Relaxed structures from a DFT study of Al on Ga's site at the perfect basal screw dislocation in GaN (P63mc)

They can include metastable forms and reference structures, such as a clean host or a free molecule. Learned potentials proposed many of the starting structures, and made any amorphous part.

The defect in the dipole's cell (AlGa287N288, charge -2), relaxed in r2SCAN:
576
Lattice="16.6421 -15.5336 1.5917 16.5744 15.5336 -1.592 0 0 12.7345" pbc="T T T"
N 23.269 7.443 -0.688
Ga 10.366 8.083 -0.626
N 12.208 7.451 -0.475
Ga 21.432 8.088 -0.52
N 21.435 10.041 -0.498
Ga 12.21 10.669 -0.487
N 21.429 4.877 -0.409
Ga 12.22 5.5 -0.417
N 17.739 7.459 -0.41
Ga 15.899 8.092 -0.4
N 15.901 10.042 -0.403
Ga 17.74 10.68 -0.398
Ga 21.405 2.926 -0.261
N 15.906 4.866 -0.315
Ga 17.742 5.509 -0.327
N 17.735 12.63 -0.323
Ga 15.896 13.267 -0.298
N 12.207 2.263 -0.184
N 17.732 2.277 -0.144
Ga 15.898 2.916 -0.15
N 15.931 -0.316 0.134
Ga 17.759 0.331 0.11
N 21.445 -0.315 0.197
Ga 12.24 0.318 0.179
N 3.859 2.275 0.208
Ga 29.741 2.912 0.193
N 17.77 -2.9 0.322
Ga 15.931 -2.265 0.298
Ga 23.255 0.353 0.278
N 26.002 2.248 0.349
N 12.247 -2.918 0.389
Ga 21.463 -2.266 0.416
N 10.431 -0.325 0.375
Ga 10.412 -2.268 0.531
N 23.298 -2.893 0.629
Ga 7.611 2.902 0.562
N 7.613 4.854 0.613
Ga 26.052 5.489 0.627
N 10.405 -5.5 0.652
Ga 23.309 -4.847 0.656
N 27.013 -5.499 0.94
Ga 6.701 -4.851 0.936
Ga 24.202 8.084 0.882
N 6.69 -2.896 0.962
Ga 24.219 2.903 1.031
N 24.222 4.854 0.98
Ga 9.444 5.489 0.966
N 9.431 7.444 0.952
Ga 27.021 -2.268 1.061
N 20.5 7.461 1.088
Ga 13.135 8.087 1.124
N 13.139 10.035 1.11
Ga 20.506 10.678 1.111
N 28.855 -2.918 1.204
Ga 4.855 -2.271 1.174
N 27.039 -0.325 1.216
N 9.395 2.248 1.245
N 13.149 4.86 1.199
Ga 20.502 5.512 1.184
N 14.976 7.454 1.192
Ga 18.662 8.095 1.175
N 18.664 10.045 1.185
Ga 14.976 10.676 1.191
Ga 6.646 0.351 1.314
N 18.664 4.874 1.272
Ga 14.983 5.503 1.264
N 14.975 12.625 1.278
Ga 18.659 13.268 1.277
N 4.837 -0.32 1.39
Ga 28.848 0.318 1.412
N 20.47 2.277 1.376
Ga 13.138 2.912 1.398
Ga 18.648 2.924 1.43
N 32.536 -0.317 1.456
Ga 1.149 0.329 1.481
N 14.973 2.272 1.458
N 15.001 -13.262 1.723
N 18.686 -0.314 1.727
Ga 15.001 0.324 1.709
Ga 20.511 0.342 1.741
Ga 18.679 -12.611 1.752
N 13.178 -0.322 1.786
N 28.814 2.263 1.776
Ga 4.795 2.926 1.839
N 18.697 -10.66 1.912
Ga 15.015 -10.03 1.92
N 15.01 -2.908 1.905
Ga 18.693 -2.264 1.906
Ga 26.985 2.906 1.942
N 13.181 -10.673 1.985
Ga 20.535 -10.021 1.999
N 15.009 -8.079 1.992
Ga 18.695 -7.437 2.008
N 18.698 -5.486 1.998
Ga 15.009 -4.857 1.992
N 20.53 -2.9 2.009
Ga 13.171 -2.271 1.953
N 24.296 -0.313 2.022
Ga 9.445 0.319 1.958
N 6.589 2.242 2.025
N 20.534 -8.071 2.095
Ga 13.168 -7.447 2.06
N 13.172 -5.498 2.074
Ga 20.539 -4.852 2.071
N 9.465 -8.091 2.233
N 9.464 -2.908 2.165
Ga 24.249 -2.255 2.232
N 26.998 4.851 2.178
Ga 6.664 5.489 2.194
Ga 24.236 -7.449 2.302
N 24.242 -5.493 2.27
Ga 9.472 -4.857 2.257
N 7.634 -5.494 2.506
Ga 26.08 -4.857 2.519
Ga 7.64 -2.256 2.543
N 23.268 7.443 2.495
N 26.072 -2.907 2.611
N 10.39 4.852 2.598
Ga 23.273 5.489 2.582
Ga 10.366 8.083 2.557
N 12.208 7.451 2.709
Ga 21.432 8.091 2.666
N 21.435 10.044 2.687
Ga 12.21 10.669 2.696
N 3.922 -2.903 2.765
Ga 29.778 -2.271 2.822
N 7.687 -0.314 2.753
Ga 26.053 0.32 2.816
N 23.198 2.243 2.751
Ga 10.378 2.906 2.834
N 21.429 4.878 2.775
Ga 12.22 5.5 2.767
N 17.738 7.459 2.774
Ga 15.898 8.092 2.784
N 15.9 10.042 2.781
Ga 17.739 10.681 2.786
Ga 21.404 2.926 2.933
N 15.906 4.866 2.869
Ga 17.741 5.509 2.858
N 17.735 12.631 2.861
Ga 15.896 13.267 2.886
N 2.076 -0.316 3.047
N 29.784 -0.323 2.989
Ga 3.902 0.34 3.031
N 12.208 2.264 3
N 17.726 2.276 3.045
Ga 15.894 2.916 3.036
Ga 31.608 0.323 3.066
N 17.756 -13.258 3.321
Ga 15.925 -12.618 3.33
N 15.929 -0.316 3.318
Ga 17.758 0.33 3.294
N 21.445 -0.318 3.383
Ga 12.241 0.318 3.363
N 3.859 2.275 3.391
Ga 29.743 2.912 3.378
N 15.938 -10.668 3.498
Ga 17.774 -10.024 3.509
N 17.769 -2.901 3.506
Ga 15.93 -2.266 3.481
Ga 23.254 0.353 3.461
N 26.002 2.248 3.532
N 21.463 -10.656 3.593
Ga 12.253 -10.034 3.601
N 17.772 -8.074 3.593
Ga 15.931 -7.441 3.584
N 15.934 -5.491 3.586
Ga 17.773 -4.852 3.581
N 12.247 -2.918 3.572
Ga 21.463 -2.268 3.601
N 10.431 -0.325 3.559
N 12.241 -8.083 3.659
Ga 21.466 -7.441 3.702
N 21.469 -5.488 3.68
Ga 12.244 -4.865 3.671
Ga 10.413 -2.268 3.715
Ga 7.611 2.902 3.745
Ga 10.399 -7.451 3.811
N 10.405 -5.5 3.835
Ga 23.309 -4.848 3.839
N 23.298 -2.894 3.813
N 7.613 4.854 3.796
Ga 26.052 5.489 3.81
N 23.302 -8.089 3.873
N 27.013 -5.499 4.124
Ga 6.701 -4.849 4.12
N 6.69 -2.895 4.146
Ga 9.444 5.489 4.149
N 9.431 7.444 4.136
Ga 24.202 8.084 4.066
Ga 27.02 -2.268 4.244
Ga 24.218 2.902 4.215
N 24.221 4.853 4.163
N 20.5 7.461 4.272
Ga 13.135 8.087 4.308
N 13.138 10.035 4.294
Ga 20.506 10.679 4.296
N 28.855 -2.918 4.387
Ga 4.855 -2.271 4.357
N 27.038 -0.325 4.4
N 9.395 2.248 4.428
N 13.149 4.86 4.383
Ga 14.983 5.503 4.448
Ga 20.502 5.512 4.369
N 14.976 7.454 4.376
Ga 18.662 8.095 4.359
N 18.664 10.045 4.369
Ga 14.976 10.676 4.375
Ga 6.646 0.351 4.497
N 18.664 4.873 4.455
N 14.975 12.625 4.462
Ga 18.659 13.268 4.461
N 4.837 -0.32 4.574
N 32.536 -0.317 4.64
Ga 28.847 0.318 4.596
N 14.973 2.272 4.645
N 20.469 2.277 4.57
Ga 13.137 2.912 4.582
Ga 18.648 2.923 4.615
Ga 1.148 0.329 4.664
N 15.002 -13.262 4.908
Ga 18.679 -12.611 4.935
N 18.685 -0.314 4.911
Ga 15.001 0.324 4.893
Ga 20.51 0.341 4.927
N 13.178 -0.322 4.97
N 28.813 2.263 4.96
Ga 4.795 2.926 5.023
N 18.697 -10.66 5.095
Ga 15.015 -10.03 5.104
N 15.01 -2.908 5.089
Ga 13.17 -2.271 5.137
Ga 18.693 -2.264 5.09
Ga 9.445 0.319 5.142
Ga 26.983 2.906 5.127
N 13.181 -10.674 5.169
Ga 20.535 -10.021 5.183
N 15.009 -8.079 5.176
Ga 13.168 -7.447 5.244
Ga 18.695 -7.437 5.192
N 18.698 -5.486 5.182
Ga 15.009 -4.857 5.176
N 20.53 -2.9 5.194
N 24.295 -0.313 5.205
N 6.59 2.242 5.208
N 20.534 -8.071 5.279
N 13.172 -5.498 5.257
Ga 20.539 -4.852 5.256
N 9.464 -2.908 5.348
N 9.465 -8.091 5.416
Ga 9.472 -4.857 5.44
Ga 24.248 -2.255 5.416
N 26.997 4.851 5.362
Ga 6.664 5.489 5.378
Ga 24.236 -7.448 5.486
N 24.242 -5.493 5.454
N 7.634 -5.495 5.69
Ga 26.08 -4.857 5.703
Ga 7.64 -2.256 5.727
N 23.268 7.442 5.679
Ga 10.365 8.083 5.741
N 26.072 -2.907 5.795
N 10.39 4.852 5.781
Ga 23.272 5.487 5.766
N 3.921 -2.903 5.949
N 7.687 -0.314 5.937
N 23.196 2.242 5.935
N 12.208 7.451 5.893
Ga 21.432 8.088 5.851
N 21.435 10.042 5.871
Ga 12.21 10.669 5.88
Ga 29.778 -2.271 6.006
Ga 26.052 0.321 6
Ga 10.378 2.906 6.017
N 21.429 4.877 5.959
Ga 12.22 5.5 5.95
Ga 17.743 5.509 6.042
N 17.739 7.459 5.958
Ga 15.899 8.092 5.968
N 15.9 10.042 5.965
Ga 17.74 10.68 5.97
N 17.735 12.631 6.045
Ga 21.403 2.926 6.125
N 15.907 4.866 6.053
Ga 15.896 13.267 6.069
N 2.077 -0.315 6.231
N 29.784 -0.323 6.173
Ga 3.902 0.339 6.214
Ga 31.607 0.323 6.249
N 12.207 2.263 6.184
N 17.73 2.277 6.232
Ga 15.896 2.916 6.222
N 17.757 -13.258 6.505
Ga 15.925 -12.618 6.514
N 15.93 -0.316 6.502
Ga 12.24 0.318 6.546
Ga 17.758 0.33 6.478
N 21.443 -0.314 6.569
Ga 23.252 0.353 6.643
N 3.859 2.275 6.575
Ga 29.742 2.912 6.561
N 15.938 -10.668 6.682
Ga 17.774 -10.024 6.693
N 17.769 -2.9 6.691
Ga 15.93 -2.266 6.665
N 10.431 -0.325 6.743
N 25.998 2.248 6.717
N 21.463 -10.656 6.776
Ga 12.253 -10.034 6.785
N 12.241 -8.083 6.843
N 17.772 -8.074 6.777
Ga 15.932 -7.441 6.767
N 15.934 -5.491 6.77
Ga 17.773 -4.851 6.765
N 12.247 -2.918 6.756
Ga 21.462 -2.266 6.786
Ga 21.466 -7.441 6.885
N 21.469 -5.488 6.864
Ga 12.244 -4.865 6.855
Ga 10.412 -2.268 6.899
Ga 7.611 2.902 6.929
Ga 10.399 -7.452 6.994
N 10.405 -5.5 7.019
Ga 23.309 -4.846 7.024
N 23.298 -2.891 6.998
N 7.613 4.854 6.98
Ga 26.05 5.488 6.994
N 23.302 -8.089 7.056
N 27.013 -5.498 7.308
Ga 6.701 -4.85 7.304
N 6.69 -2.896 7.33
N 24.22 4.853 7.347
Ga 9.444 5.489 7.333
N 9.431 7.444 7.319
Ga 24.201 8.081 7.25
Ga 27.02 -2.267 7.428
Ga 24.211 2.902 7.403
Ga 4.855 -2.271 7.541
N 20.501 7.455 7.458
Ga 13.135 8.087 7.492
Ga 18.663 8.093 7.543
N 13.138 10.036 7.477
Ga 20.505 10.679 7.479
N 28.854 -2.918 7.571
N 27.036 -0.324 7.584
N 9.395 2.248 7.612
N 13.148 4.861 7.566
N 18.665 4.873 7.639
Ga 14.983 5.503 7.631
Ga 20.506 5.504 7.559
N 14.976 7.454 7.559
N 18.664 10.044 7.552
Ga 14.976 10.676 7.559
N 14.975 12.625 7.646
Ga 18.659 13.268 7.644
Ga 6.646 0.351 7.681
N 4.837 -0.32 7.757
N 32.536 -0.317 7.823
Ga 1.148 0.329 7.848
Ga 28.846 0.318 7.78
N 14.971 2.272 7.827
N 20.488 2.294 7.787
Ga 13.136 2.913 7.765
Ga 18.655 2.922 7.802
N 15.002 -13.262 8.091
Ga 18.68 -12.611 8.119
N 18.688 -0.311 8.095
Ga 15.001 0.324 8.076
Ga 20.513 0.348 8.114
N 28.811 2.263 8.143
N 13.177 -0.322 8.153
Ga 4.795 2.926 8.207
N 18.697 -10.66 8.279
Ga 15.015 -10.03 8.287
N 15.009 -2.908 8.273
Ga 13.17 -2.271 8.321
Ga 18.695 -2.262 8.274
Ga 9.445 0.319 8.326
Ga 26.981 2.907 8.309
N 13.181 -10.674 8.353
Ga 20.535 -10.021 8.366
N 15.009 -8.079 8.359
Ga 13.168 -7.447 8.427
Ga 18.695 -7.437 8.376
N 13.172 -5.498 8.441
N 18.698 -5.487 8.366
Ga 15.009 -4.857 8.36
Ga 20.539 -4.853 8.439
N 20.53 -2.901 8.378
N 24.291 -0.305 8.391
N 6.589 2.242 8.392
N 20.534 -8.071 8.463
N 9.464 -2.909 8.532
N 26.997 4.851 8.545
N 9.465 -8.092 8.6
N 24.242 -5.493 8.637
Ga 9.472 -4.858 8.624
Ga 24.246 -2.25 8.601
Ga 6.664 5.489 8.561
Ga 24.236 -7.448 8.669
N 7.634 -5.497 8.874
Ga 26.08 -4.855 8.886
Ga 7.64 -2.256 8.91
N 23.265 7.436 8.863
Ga 10.365 8.083 8.925
N 26.07 -2.905 8.978
N 10.39 4.852 8.965
Ga 23.264 5.478 8.95
Ga 21.432 8.091 9.033
N 3.921 -2.903 9.133
N 7.687 -0.314 9.12
N 23.154 2.263 9.125
N 21.428 4.824 9.142
Ga 12.22 5.5 9.134
N 12.207 7.451 9.076
N 17.738 7.458 9.142
N 15.901 10.042 9.149
N 21.435 10.043 9.054
Ga 12.21 10.669 9.064
Ga 29.778 -2.271 9.189
Ga 26.05 0.322 9.184
Ga 10.377 2.906 9.201
N 15.905 4.866 9.236
Ga 17.741 5.508 9.225
Ga 15.899 8.092 9.151
Ga 17.74 10.679 9.153
N 17.735 12.63 9.228
Al 21.403 2.923 9.287
Ga 15.896 13.267 9.253
N 2.076 -0.316 9.414
N 29.784 -0.322 9.356
Ga 3.902 0.339 9.398
Ga 31.608 0.323 9.433
N 12.207 2.263 9.367
N 17.725 2.276 9.412
Ga 15.894 2.916 9.404
N 17.756 -13.258 9.689
Ga 15.925 -12.618 9.698
N 15.929 -0.317 9.686
Ga 12.24 0.318 9.73
Ga 17.757 0.331 9.661
Ga 29.742 2.913 9.744
Ga 15.93 -2.266 9.849
N 21.445 -0.322 9.751
Ga 23.247 0.365 9.826
N 3.859 2.275 9.758
N 15.938 -10.668 9.865
Ga 17.774 -10.024 9.877
Ga 17.773 -4.85 9.949
N 12.247 -2.918 9.94
N 17.77 -2.899 9.874
N 10.431 -0.325 9.926
N 25.992 2.249 9.898
N 21.463 -10.656 9.96
Ga 12.252 -10.034 9.968
N 12.241 -8.083 10.026
N 17.772 -8.074 9.96
Ga 15.932 -7.441 9.951
N 15.935 -5.49 9.953
N 21.469 -5.488 10.047
Ga 12.244 -4.865 10.038
Ga 21.463 -2.27 9.969
Ga 21.466 -7.441 10.069
Ga 10.412 -2.268 10.082
Ga 7.611 2.902 10.112
N 23.302 -8.089 10.24
Ga 10.399 -7.451 10.178
N 10.405 -5.5 10.202
Ga 23.309 -4.847 10.207
N 23.299 -2.893 10.181
N 7.613 4.854 10.164
Ga 26.05 5.489 10.177
Ga 24.201 8.081 10.432
N 27.013 -5.498 10.491
Ga 6.701 -4.85 10.487
N 6.69 -2.896 10.513
N 24.221 4.855 10.531
Ga 9.444 5.489 10.516
N 9.431 7.444 10.503
Ga 27.02 -2.266 10.611
Ga 24.209 2.903 10.576
N 20.503 7.452 10.636
Ga 4.855 -2.271 10.724
N 13.148 4.861 10.75
Ga 20.506 5.502 10.729
N 14.976 7.454 10.743
Ga 13.135 8.087 10.675
Ga 18.664 8.092 10.726
N 13.138 10.036 10.661
N 18.665 10.043 10.736
Ga 14.976 10.676 10.742
Ga 20.506 10.679 10.662
N 28.854 -2.918 10.754
N 27.038 -0.323 10.766
N 9.395 2.248 10.796
N 18.665 4.873 10.822
Ga 14.982 5.503 10.815
N 14.975 12.625 10.829
Ga 18.659 13.268 10.828
N 4.837 -0.32 10.941
Ga 6.646 0.351 10.864
N 20.496 2.293 10.887
Ga 13.137 2.913 10.949
N 32.536 -0.318 11.007
Ga 1.148 0.329 11.031
Ga 28.847 0.319 10.963
N 14.971 2.272 11.011
Ga 18.66 2.921 10.975
N 15.001 -13.262 11.275
Ga 18.68 -12.611 11.303
N 13.177 -0.322 11.337
N 18.69 -0.308 11.277
Ga 15.001 0.324 11.26
Ga 20.514 0.353 11.288
N 28.81 2.264 11.326
Ga 4.795 2.926 11.39
N 13.181 -10.673 11.536
N 18.697 -10.66 11.463
Ga 15.015 -10.03 11.471
N 15.009 -8.079 11.543
N 18.698 -5.487 11.549
Ga 15.009 -4.857 11.543
N 15.01 -2.908 11.457
Ga 13.17 -2.271 11.504
Ga 18.696 -2.26 11.457
Ga 9.445 0.319 11.509
Ga 26.98 2.907 11.492
Ga 20.535 -10.021 11.55
N 20.534 -8.071 11.646
Ga 13.168 -7.447 11.611
Ga 18.695 -7.437 11.559
N 13.172 -5.498 11.625
Ga 20.539 -4.853 11.623
N 20.53 -2.901 11.561
N 24.295 -0.311 11.571
N 6.589 2.242 11.576
N 9.464 -2.909 11.716
N 26.996 4.852 11.728
Ga 6.664 5.489 11.745
N 9.465 -8.091 11.783
N 24.242 -5.493 11.821
Ga 9.472 -4.858 11.807
Ga 24.248 -2.253 11.783
Ga 24.236 -7.448 11.853
N 7.634 -5.497 12.056
Ga 26.08 -4.856 12.07
Ga 7.64 -2.257 12.094
N 10.39 4.852 12.149
Ga 23.273 5.489 12.134
N 26.072 -2.906 12.162
N 3.921 -2.903 12.316
N 7.687 -0.314 12.304
N 23.199 2.243 12.303
Ga 29.778 -2.271 12.373
Ga 26.052 0.321 12.368
Ga 10.378 2.906 12.385
N 29.784 -0.322 12.539
N 2.076 -0.315 12.598
Ga 3.902 0.34 12.582
Ga 31.608 0.323 12.616
N 17.756 -13.258 12.872
Ga 15.925 -12.618 12.881
N 15.938 -10.668 13.049
N 21.463 -10.656 13.143
Ga 17.774 -10.024 13.06
N 17.772 -8.074 13.144
Ga 15.932 -7.441 13.135
N 15.935 -5.491 13.137
Ga 17.773 -4.851 13.132
Ga 12.252 -10.034 13.151
N 12.241 -8.083 13.21
N 21.469 -5.489 13.231
Ga 12.244 -4.865 13.222
Ga 21.466 -7.441 13.253
N 23.302 -8.09 13.424
Ga 10.399 -7.451 13.361
